Computed properties of HgInAsS (R3m)

This crystal was modelled from CdInAsS (R3m; itself a constructed crystal) by replacing Cd by Hg.

How was it computed?
PBEsol: plane-wave DFT (VASP), gave the structure
HSE06: hybrid DFT (VASP), relaxed for itself
PET-MAD-S 1.6: machine-learned potential, relaxed for itself
r2SCAN: meta-GGA DFT (GPAW), relaxed for itself

Computing times, on virtual CPUs of a shared AMD EPYC server
Method | k-points | One run
PBEsol (VASP) | 8×8×8 | not given
r2SCAN (GPAW) | 8×8×8 | 3.8 min on 8 CPUs
B1WC (VASP) | 4×4×4 | not given
HSE06 (VASP) | 4×4×4 | not given
PET-MAD-S 1.6 | n/a | under 1 s on 1 CPU
One run is the wall time to compute the 4-atom cell from scratch, at fixed geometry with those k-points, plus any analysis of its bands, orbitals and charges, which differs between methods. Semilocal runs correct the energies, forces and stresses of HSE06 (VASP) for a coarse k-mesh, and a single run's time leaves them out.

Spin-orbit coupling is left out of the properties listed below, though the crystal holds Hg. The formation energy's elemental references include the S8 molecule. The HSE06 k-mesh is coarse, which can put its gap about 0.1 eV off. A review of the runs doubts the band gap from B1WC (VASP), as the run may have ended in a false, metastable or unconverged electronic or spin state.

What does the calculation predict?
Band gap (eV): PBEsol gives 0.00, HSE06 gives 0.35, r2SCAN gives 0.00
Formation energy (eV/atom): PBEsol gives −0.215, HSE06 gives −0.327, PET-MAD-S 1.6 gives −0.342, r2SCAN gives −0.363
Volume per atom (Å³): PBEsol gives 26.97, HSE06 gives 27.33, PET-MAD-S 1.6 gives 27.42, r2SCAN gives 27.44
Bulk modulus (GPa): PBEsol gives 56, PET-MAD-S 1.6 gives 54, r2SCAN gives 56
Harmonic-mean electron mass (m_e): HSE06 gives 0.039
Harmonic-mean hole mass (m_e): HSE06 gives 0.10
Shear modulus (GPa): PBEsol gives 22, PET-MAD-S 1.6 gives 20, r2SCAN gives 22

It has no band gap in PBEsol.

What is known of its stability?
At 0 K, PBEsol finds no imaginary vibration at the zone centre.

Where are the atoms?
The crystal is trigonal (R3m). Its primitive cell in extended XYZ format, in Å:
4
Lattice="-4.2524 0 0 2.1262 -3.6826 0 2.1262 1.2276 6.8881" pbc="T T T"
S 2.126 -1.228 5.985
As 0 0 2.616
Hg 0 0 0.041
In 2.126 -1.228 3.478

In has 3 As at 2.60 and 1 S at 2.51 Å; Hg has 1 As at 2.57 and 3 S at 2.63 Å.